Relaxed point defects in MgTi3N (Pm-3m)

Each is one defect in a periodic cell, named by the atoms that it adds and removes. Nearby atoms may have rearranged, and its site needn't be the most stable one. Unless it was free, the lattice is the bulk crystal's, which may come from another functional.

One Mg vacancy (Mg9N10Ti30), relaxed in r2SCAN:
49
Lattice="8.357 0 -4.1785 4.1785 0 8.357 0 -8.357 4.1785" pbc="T T T"
Ti 8.357 -2.068 -2.109
Ti 6.293 0 -2.108
Ti 6.286 -6.283 0.001
Mg 4.178 -4.178 0
Mg 8.36 -4.17 -0.004
Ti 6.276 -2.082 -0.005
Mg 4.184 0 -0.01
N 2.078 -6.28 2.103
Ti 4.178 -6.27 2.088
N 6.28 -6.281 2.076
Ti 8.358 -6.284 2.07
Ti 2.085 -4.178 2.087
Ti 6.271 -4.181 2.087
N 2.076 -2.077 2.077
Ti 4.173 -2.085 2.081
N 6.268 -2.09 2.089
Ti 8.363 -2.082 2.096
N 10.46 -2.077 2.101
Ti 2.071 0 2.062
Ti 6.268 0 2.089
Ti 10.464 0 2.116
Mg 8.366 -8.356 4.184
Ti 2.072 -6.283 4.178
Ti 6.275 -6.27 4.174
Ti 10.447 -6.276 4.179
Mg 4.173 -4.178 4.179
Mg 8.363 -4.179 4.178
Ti 2.089 -2.081 4.178
Ti 6.26 -2.087 4.183
Ti 10.464 -2.074 4.179
Mg 4.169 -0.001 4.173
Mg 8.351 0 4.189
N 2.076 -6.28 6.256
Ti 4.173 -6.274 6.26
N 6.267 -6.267 6.268
Ti 8.362 -6.271 6.276
N 10.46 -6.28 6.28
Ti 2.089 -4.178 6.268
Ti 6.264 -4.176 6.27
Ti 10.451 -4.179 6.27
Ti 4.177 -2.073 6.287
N 6.256 -2.076 6.281
Ti 8.357 -2.087 6.269
N 10.458 -2.077 6.254
Ti 6.243 0 6.287
Ti 6.259 -6.275 8.362
Mg 4.175 -4.187 8.361
Ti 6.249 -2.074 8.356
Ti 4.178 -6.289 10.466

One N vacancy (Mg10N9Ti30, net moment 3.1 μB), relaxed in r2SCAN:
49
Lattice="8.357 0 -4.1785 4.1785 0 8.357 0 -8.357 4.1785" pbc="T T T"
N 6.269 -2.088 -2.09
Ti 8.359 -2.09 -2.088
Mg 8.361 -8.351 0.009
Ti 6.275 -6.266 0.009
Mg 4.178 -4.179 0
Mg 8.363 -4.184 0.009
Ti 2.084 -2.087 0.001
Ti 6.272 -2.086 0.001
Ti 6.271 -8.354 2.096
Ti 4.169 -6.27 2.097
N 6.257 -6.267 2.093
Ti 8.374 -6.268 2.092
Ti 2.084 -4.189 2.091
Ti 6.27 -4.181 2.095
N 2.089 -2.101 2.09
Ti 4.175 -2.087 2.092
N 6.268 -2.089 2.089
Ti 8.36 -2.092 2.087
N 10.447 -2.078 2.089
Mg 4.171 -8.355 4.184
Mg 8.366 -8.351 4.173
Ti 2.087 -6.27 4.196
Ti 6.268 -6.268 4.178
Ti 10.448 -6.265 4.161
Mg 4.169 -4.184 4.184
Mg 8.365 -4.18 4.173
Ti 2.089 -2.089 4.178
Ti 6.263 -2.092 4.177
Ti 10.451 -2.091 4.178
Ti 6.266 -8.354 6.261
Ti 2.089 -8.341 6.266
Ti 10.452 -8.347 6.266
Ti 4.162 -6.267 6.265
N 6.278 -6.268 6.264
Ti 8.366 -6.265 6.26
N 10.451 -6.263 6.278
Ti 2.09 -4.194 6.269
Ti 6.265 -4.182 6.261
Ti 10.452 -4.179 6.265
Ti 4.176 -2.088 6.267
N 6.266 -2.09 6.268
Ti 8.357 -2.089 6.268
Ti 6.262 0 6.27
Mg 4.173 -8.351 8.348
Ti 6.261 -6.269 8.348
Mg 4.174 -4.184 8.348
Mg 8.357 -8.356 8.357
Ti 4.178 -6.268 10.446
N 6.263 -6.272 10.436
